Relaxed structures: Pmmn Ag3Sn(100) on Pmc21 AlGaN2(010) [wurtzite (10-10)]

1 cell of Ag3Sn(100) on 2 of AlGaN2(010), with [001] along [001]; the film is strained by +4.3% and −1.5% in the plane and −1.2% along its normal. The learned potential PET-MAD placed the film on the substrate, for up to three pairs of terminations. DFT then relaxed up to 6 Å on each side of the interface, with the rest of the substrate held and the rest of the film rigid, and the same atoms of each slab alone.

The strained slab of Pmmn Ag3Sn(100) alone (15 Ag and 5 Sn atoms), relaxed in r2SCAN+rVV10:
20
Lattice="0 5.0877 0 -6.2829 0 0 0 0 23.04" pbc="T T F"
Sn -6.276 4.776 6.67
Ag -4.765 2.208 6.811
Ag -1.505 2.209 6.812
Ag -3.136 4.807 6.86
Sn -3.136 2.916 9.105
Ag -4.758 0.436 9.154
Ag -1.513 0.437 9.153
Ag -6.277 2.996 9.171
Ag -4.705 2.171 11.518
Ag -1.57 2.178 11.517
Sn -6.277 4.764 11.517
Ag -3.13 4.751 11.517
Ag -4.774 0.431 13.883
Ag -1.498 0.434 13.886
Sn -3.138 2.932 13.881
Ag -6.276 3.014 13.868
Ag -4.756 2.204 16.183
Ag -1.517 2.205 16.184
Ag -3.139 4.785 16.163
Sn -6.278 4.785 16.456
